Relaxed structures: Pm-3m KTaO3(110) on Amm2 KNbO3(010)

1 cell of KTaO3(110) on 1 of KNbO3(010), with [001] along [100]; the film is strained by +1.2% and −0.4% in the plane and −0.3% along its normal. The learned potential PET-MAD placed the film on the substrate, for up to three pairs of terminations. DFT then relaxed up to 6 Å on each side of the interface, with the rest of the substrate held and the rest of the film rigid, and the same atoms of each slab alone.

The interface (14 K, 7 Nb, 42 O and 7 Ta atoms), relaxed in r2SCAN+rVV10:
70
Lattice="3.9654 0 0 0 5.7014 0 0 0 53.76" pbc="T T F"
O 1.984 1.568 7.212
K 0.002 0.03 8.178
O 0 3.104 8.468
Nb 1.982 2.7 8.567
O 1.983 4.515 9.797
O 1.982 1.567 10
O 3.964 0.091 11.338
Nb 1.997 5.601 11.314
K 0.003 2.858 11.363
O 1.983 4.355 12.73
O 1.983 1.504 12.755
Nb 1.983 2.756 14.163
O 0 2.938 14.163
K 0 5.684 14.163
O 1.983 1.504 15.571
O 1.983 4.355 15.597
O 0 0.087 17.005
K 0 2.833 17.005
Nb 1.983 5.606 17.005
O 1.983 1.504 18.438
O 1.983 4.355 18.413
Nb 1.983 2.756 19.846
O 0 2.938 19.846
K 0 5.684 19.846
O 1.98 1.504 21.256
O 1.979 4.36 21.281
O 3.957 0.08 22.69
K 0.015 2.832 22.689
Nb 2.02 5.613 22.692
O 1.976 1.506 24.12
O 1.977 4.344 24.096
Nb 2.032 2.778 25.532
O 3.956 2.911 25.527
K 0.016 5.682 25.516
O 1.98 1.468 26.935
O 1.979 4.336 26.941
O 3.965 0.039 28.349
K 0.007 2.844 28.338
Ta 1.985 5.656 28.351
O 1.983 1.459 29.75
O 1.983 4.301 29.751
Ta 1.985 2.826 31.156
O 0.001 2.868 31.156
K 0.001 5.697 31.154
O 1.984 1.436 32.559
O 1.984 4.29 32.554
K 0.001 2.842 33.959
O 0.001 5.693 33.959
Ta 1.984 5.693 33.959
O 1.984 1.417 35.362
O 1.984 4.267 35.362
O 0.001 2.842 36.765
Ta 1.984 2.842 36.765
K 0.001 5.693 36.765
O 1.984 1.417 38.169
O 1.984 4.267 38.169
K 0.001 2.842 39.572
O 0.001 5.693 39.572
Ta 1.984 5.693 39.572
O 1.984 1.417 40.975
O 1.984 4.267 40.975
O 0.001 2.86 42.349
K 0 5.69 42.336
Ta 1.977 2.788 42.384
O 1.984 4.381 43.684
O 1.985 1.669 43.934
Ta 1.979 5.59 45.072
O 0.002 0.233 45.153
K 3.964 2.912 45.692
O 1.984 4.517 46.502

The strained slab of Pm-3m KTaO3(110) alone (7 K, 21 O and 7 Ta atoms), relaxed in r2SCAN+rVV10:
35
Lattice="3.9654 0 0 0 5.7014 0 0 0 33.6" pbc="T T F"
O 1.984 4.589 7.077
K 0.002 2.984 7.869
O 0.001 0.303 8.426
Ta 1.985 5.653 8.511
O 1.983 1.755 9.606
O 1.984 4.451 9.905
K 0.003 0.035 11.236
Ta 1.993 2.837 11.179
O 0.001 2.911 11.218
O 1.984 1.435 12.542
O 1.984 4.319 12.607
O 0.002 0.005 13.992
Ta 1.985 0.005 13.992
K 0.002 2.855 13.992
O 1.985 1.43 15.395
O 1.985 4.281 15.395
K 0.002 0.005 16.799
O 0.002 2.855 16.799
Ta 1.985 2.855 16.799
O 1.985 1.43 18.202
O 1.985 4.281 18.202
O 0.002 0.005 19.605
Ta 1.985 0.005 19.605
K 0.002 2.855 19.605
O 1.985 1.43 21.008
O 1.985 4.281 21.008
K 0.001 0.001 22.369
Ta 1.979 2.801 22.418
O 0.002 2.873 22.383
O 1.985 4.394 23.718
O 1.987 1.682 23.967
Ta 1.981 5.603 25.105
O 0.003 0.246 25.187
K 0 2.925 25.725
O 1.985 4.531 26.535
